Relaxed structures: amorphous Hf41Zr39Al20 oxide

A learned potential made each cell by melting and quenching, and DFT then relaxed it at 0 K.

A cell of the glass, with its volume free (Al8Hf14O66Zr13), relaxed in r2SCAN+rVV10:
101
Lattice="10.6813 0 0 0 10.6813 0 0 0 10.6813" pbc="T T T"
O 0.004 5.5 0.011
O 6.635 5.98 0.089
Hf 9.254 1.349 0.269
Hf 8.381 7.473 0.295
O 2.292 3.877 0.374
Hf 6.121 1.452 0.527
O 5.05 3.505 0.508
Hf 0.77 8.857 0.486
O 7.551 2.945 0.641
O 10.158 3.14 0.887
Zr 2.446 5.861 0.945
Al 6.56 4.424 0.955
Hf 5.226 8.577 1
O 7.663 0.3 1.117
Al 3.552 2.795 1.439
O 9.598 8.714 1.481
Al 9.984 4.774 1.714
O 7.038 8.354 1.699
O 8.755 6.1 1.757
O 4.156 6.92 1.782
O 1.566 7.489 1.836
O 4.845 1.556 2.003
O 9.748 0.836 2.174
O 1.515 9.932 2.191
O 0.962 5.028 2.351
O 3.634 4.385 2.485
O 6.275 5.056 2.618
O 4.192 9.519 2.554
Hf 8.458 9.883 2.699
O 2.522 2.039 2.801
O 9.034 4.291 3.221
Al 4.686 5.821 3.153
Hf 0.687 0.749 3.298
Hf 2.509 8.479 3.298
Hf 4.027 0.66 3.572
O 6.915 0.042 3.741
Hf 1.993 4.08 3.733
Zr 7.818 6.048 3.685
O 0.488 2.671 3.975
O 3.016 6.201 3.989
O 8.51 7.948 4.181
O 9.997 10.192 4.159
O 4.888 2.366 4.482
O 5.823 6.637 4.487
O 2.295 10.576 4.51
O 1.019 8.003 4.742
Zr 9.596 3.541 4.964
O 3.68 8.348 5.136
Zr 6.59 1.325 5.161
O 0.701 4.971 5.235
O 4.793 0.064 5.394
O 8.534 1.905 5.366
Zr 9.91 8.694 5.522
O 3.03 4.097 5.633
O 8.419 5.203 5.605
Zr 2.31 6.759 5.84
Al 4.615 3.384 5.895
O 6.36 3.548 6.208
Hf 5.483 7.828 6.16
Hf 3.116 10.065 6.4
O 10.644 2.583 6.586
O 9.78 10.209 6.841
O 7.106 8.913 6.882
Zr 1.32 3.943 6.961
O 6.844 0.964 7.134
O 4.069 6.694 7.058
O 9.556 7.418 7.159
O 2.009 8.476 7.172
Zr 9.196 1.279 7.505
O 4.397 2.685 7.476
O 2.165 0.635 7.55
Zr 7.879 4.907 7.592
O 1.654 5.965 7.638
O 6.536 6.609 7.672
O 4.582 9.292 7.663
Al 6.286 2.641 7.869
Al 7.967 7.771 8.002
O 8.082 3.033 8.072
O 10.34 4.58 8.224
O 2.058 3.162 8.656
O 5.999 4.352 8.715
Zr 3.18 7.726 8.732
Zr 6.401 10.218 8.666
Hf 10.671 6.574 8.78
O 8.573 6.261 9.087
O 10.473 1.922 9.195
O 8.232 0.542 9.252
O 5.727 1.682 9.264
Al 5.578 6.048 9.329
Zr 4.014 3.418 9.364
Zr 1.855 0.713 9.486
O 7.426 8.61 9.473
O 3.825 5.508 9.637
O 4.896 7.724 9.833
O 10.049 8.158 9.838
O 2.43 9.493 9.879
Hf 0.5 3.688 9.952
O 1.729 7.113 10.029
O 3.263 1.711 10.542
O 5.471 10.22 10.549
O 0.277 0.1 10.676

A cell of the glass, with its volume free (Al6Hf14O65Zr14), relaxed in r2SCAN+rVV10:
99
Lattice="10.5813 0 0 0 10.5813 0 0 0 10.5813" pbc="T T T"
Hf 6.889 5.936 0.029
O 8.609 4.751 0.409
O 4.863 6.681 0.44
Al 1.234 6.234 0.485
O 3.39 1.739 0.614
O 2.921 9.846 0.553
O 5.733 4.281 0.823
Hf 0.951 9.063 0.898
Al 4.019 5.057 0.998
O 7.591 7.351 1.194
Hf 4.861 0.4 1.254
O 7.458 0.129 1.441
O 0.994 0.758 1.37
O 10.53 3.118 1.371
O 5.283 8.964 1.442
O 0.167 7.168 1.519
O 9.646 9.535 1.502
O 2.384 5.617 1.615
Hf 9.562 1.029 1.662
O 3.646 3.57 2.251
Hf 9.077 4.268 2.326
Al 5.097 7.478 2.443
Zr 7.824 8.833 2.429
Zr 2.255 2.021 2.468
O 5.722 1.753 2.609
O 8.34 2.445 2.623
O 4.667 5.762 2.678
O 1.69 8.792 2.761
O 3.54 0.474 2.896
Zr 5.651 3.731 3.026
O 7.323 4.956 3.11
O 9.23 0.296 3.607
Zr 2.915 5.169 3.621
O 9.969 5.552 3.562
O 6.489 7.38 3.636
Zr 0.304 7.532 3.697
O 4.093 8.306 3.712
O 1.512 3.646 3.753
Zr 7.286 1.157 3.934
O 8.932 7.902 3.939
O 6.582 9.876 4.02
Hf 2.667 9.722 4.246
O 1.553 0.965 4.289
O 4.354 4.131 4.61
O 1.58 6.218 4.679
Hf 8.011 6.084 4.765
O 6.379 2.714 4.9
O 8.869 3.992 5.018
O 0.834 9.069 5.076
Hf 5.587 8.437 5.195
Hf 0.277 4.392 5.257
Zr 10.121 0.432 5.447
O 8.287 1.336 5.826
O 0.188 2.426 5.826
O 3.823 1.075 5.901
Al 1.939 1.677 5.916
O 4.483 6.708 5.951
O 9.647 6.159 6.087
O 3.609 9.102 6.099
Zr 4.698 2.961 6.206
O 6.831 4.897 6.185
O 7.106 7.396 6.221
O 2.623 3.177 6.404
Hf 7.903 3.18 6.614
O 9.438 9.674 6.819
O 1.19 0.413 6.911
Al 3.203 7.52 6.908
O 6.102 9.611 6.89
O 1.132 4.87 7.107
O 1.504 7.397 7.431
Zr 5.796 6.07 7.522
O 6.183 2.394 7.601
Zr 4.446 10.528 7.619
O 4.364 4.427 7.657
Hf 7.879 8.751 7.825
Zr 0.665 9.238 7.847
Hf 10.373 6.098 7.922
O 9.181 4.053 8.097
Zr 2.377 3.869 8.345
O 4.223 7.381 8.359
O 3.645 1.893 8.533
O 9.701 7.858 8.55
O 2.778 9.722 8.501
O 6.972 7.165 8.909
O 6.505 4.705 8.98
O 7.766 10.083 9.146
O 1.078 2.529 9.273
Zr 5.234 3.207 9.493
O 4.991 10.1 9.604
O 0.606 5.203 9.739
O 0.556 10.099 9.678
Zr 2.231 0.808 9.805
Hf 9.923 3.433 9.932
O 3.492 4.333 10.017
Hf 3.995 8.386 10.134
Al 7.457 0.681 10.304
O 2.022 7.627 10.326
O 8.905 1.719 10.357
O 6.031 1.657 10.451

A cell of the glass, with its volume free (Al6Hf14O65Zr14), relaxed in r2SCAN+rVV10:
99
Lattice="10.5426 0 0 0 10.5426 0 0 0 10.5426" pbc="T T T"
O 7.914 5.262 0.078
Zr 10.194 1.004 0.423
O 0.268 3.005 0.458
Zr 3.692 5.356 0.558
O 7.9 7.991 0.568
O 0.227 8.476 0.586
O 6.369 0.728 0.71
O 8.425 2.077 0.809
O 3.031 7.242 0.917
Zr 4.704 1.802 0.985
Hf 9.099 4.02 1.098
O 5.513 8.462 1.311
O 5.509 5.397 1.434
O 9.866 5.942 1.366
O 1.866 5.038 1.515
Hf 1.068 6.943 1.693
O 3.74 3.525 1.841
Zr 3.603 9.108 1.837
O 8.991 10.375 1.758
O 0.918 1.047 2.088
Zr 1.537 3.163 2.207
O 3.849 0.546 2.35
Hf 7.417 8.56 2.438
Zr 7.644 1.325 2.625
O 1.754 8.828 2.564
O 5.704 2.25 2.744
O 7.766 3.682 2.703
O 10.242 3.638 2.93
Zr 5.443 4.326 3.024
Zr 0.052 9.991 3.149
O 6.569 10.219 3.214
O 9.281 8.358 3.351
O 0.931 6.51 3.675
O 4.117 5.936 3.77
O 6.609 7.29 3.793
O 4.256 9.048 3.914
Al 8.92 4.026 4.043
O 9.23 0.788 4.073
Hf 4.924 0.67 4.244
O 2.074 3.833 4.184
O 8.893 5.678 4.515
Al 4.91 7.422 4.541
O 6.476 4.664 4.733
O 6.739 1.537 4.836
O 2.454 0.906 4.947
Hf 2.376 5.774 4.858
O 0.759 9.115 4.923
Zr 10.106 7.331 5.024
O 4.492 2.682 5.173
Al 7.284 6.22 5.266
O 8.655 3.062 5.497
O 3.362 7.504 5.679
Zr 2.623 9.468 5.664
Hf 2.517 2.722 5.845
Hf 8.427 0.854 5.932
Hf 6.308 3.209 6.121
O 5.722 6.759 6.056
O 8.372 7.381 6.114
O 4.521 10.393 6.14
O 0.859 6.41 6.271
O 7.094 9.834 6.431
O 3.075 4.966 6.58
O 9.601 9.847 6.717
O 0.869 3.709 6.934
O 7.599 4.723 7.078
O 9.954 1.635 7.201
O 7.139 1.803 7.382
Hf 9.379 3.585 7.417
Hf 4.347 6.473 7.51
Al 5.641 9.958 7.496
Hf 8.261 8.617 7.63
O 2.039 9.75 7.58
O 3.159 2.212 7.668
O 5.226 4.126 7.677
Al 10.327 0.164 8.099
Zr 1.373 5.405 8.092
O 4.975 8.391 8.116
O 2.588 7.134 8.261
O 9.906 5.24 8.535
O 5.095 0.665 8.728
O 10.054 8.373 8.663
Al 4.096 3.219 8.832
O 7.584 6.961 8.76
Hf 3.079 0.524 8.861
Hf 6.871 4.787 8.983
O 6.958 9.631 8.95
O 8.266 3.196 9.133
O 9.017 0.466 9.32
O 3.032 4.579 9.302
O 0.959 0.323 9.441
O 5.196 6.156 9.448
Hf 7.186 1.353 9.466
Zr 1.504 8.442 9.461
O 5.628 3.121 9.939
O 0.956 6.488 9.952
Zr 6.122 8.02 9.955
Zr 9.354 6.834 10.101
O 3.2 2.039 10.179
O 3.12 9.625 10.344

A cell of the glass, with its volume free (Al8Hf14O66Zr13), relaxed in r2SCAN+rVV10:
101
Lattice="10.6716 0 0 0 10.6716 0 0 0 10.6716" pbc="T T T"
Al 9.657 8.07 0.03
Hf 8.4 1.608 0.065
Zr 1.13 0.102 0.328
O 6.579 2.578 0.332
O 10.544 6.547 0.309
O 2.911 9.595 0.534
Zr 4.64 1.835 0.647
O 5.746 5.686 0.569
O 7.434 10.544 0.582
O 2.052 4.653 0.828
O 9.534 3.179 0.976
O 8.212 8.082 1.035
O 10.433 9.368 0.983
O 5.662 8.627 1.192
Hf 3.932 5.186 1.533
O 8.199 5.387 1.519
O 2.634 7.041 1.633
Hf 6.683 6.912 1.831
O 4.745 0.332 1.937
O 9.159 1.015 1.982
O 1.345 1.314 2.019
O 4.402 3.222 2.131
Zr 0.878 6.229 2.057
Zr 3.767 8.64 2.234
Zr 8.644 9.792 2.19
Zr 10.405 2.483 2.716
O 4.89 6.762 2.66
O 0.104 4.524 2.848
O 10.038 7.045 3.13
Al 5.724 0.318 3.346
Zr 8.809 5.114 3.437
O 2.55 9.811 3.423
O 3.279 4.932 3.53
Al 2.001 0.769 3.596
O 7.128 9.889 3.672
O 6.155 1.921 3.774
O 8.831 3.124 3.897
O 7.408 6.796 3.89
O 9.699 9.638 3.938
O 6.434 4.418 4.035
Hf 4.508 3.356 4.161
O 0.484 1.446 4.349
O 3.236 1.762 4.345
O 3.341 7.714 4.403
O 4.909 10.127 4.613
Al 3.238 6.059 4.897
Zr 9.12 7.836 4.944
Zr 7.365 2.565 5.287
Al 6.531 5.728 5.267
O 9.468 5.879 5.33
Al 6.519 9.759 5.525
Hf 10.319 0.024 5.569
Hf 3.362 9.265 5.589
O 1.701 6.02 5.694
O 4.793 5.667 5.798
O 1.782 10.62 5.823
O 2.905 3.767 5.989
O 0.039 8.545 5.974
O 9.061 1.595 6.127
O 5.205 2.757 6.058
O 6.613 0.704 6.278
O 7.363 4.373 6.316
O 8.187 9.347 6.261
O 5.374 8.628 6.432
Zr 2.769 1.732 6.473
O 7.411 6.852 6.531
O 9.958 3.888 7.002
Hf 1.201 4.711 7.021
O 3.959 0.129 7.294
Hf 8.814 5.474 7.29
Hf 4.517 4.249 7.409
O 2.678 8.423 7.439
O 1.155 2.294 7.481
O 10.179 10.538 7.594
O 0.028 6.355 7.831
Hf 0.638 8.343 7.822
Zr 5.682 1.279 7.928
Hf 9.848 2.048 8.049
Zr 5.995 7.556 7.975
Al 8.547 9.827 8.117
O 3.732 2.459 8.2
O 2.753 4.907 8.323
O 6.096 3.173 8.358
O 5.557 5.647 8.489
O 7.977 0.831 8.704
O 7.094 9.01 8.899
O 9.576 8.528 9.015
Zr 3.4 9.671 9.074
O 1.384 9.685 9.228
O 8.549 3.261 9.34
O 8.145 5.693 9.295
O 0.449 3.99 9.361
O 4.771 8.317 9.427
O 5.167 0.266 9.742
Hf 2.377 3.502 9.787
Hf 6.525 4.368 9.899
O 10.353 1.201 9.974
O 2.713 1.579 10.446
O 4.323 3.87 10.388
Hf 9.63 4.727 10.44
Al 6.188 9.535 10.409
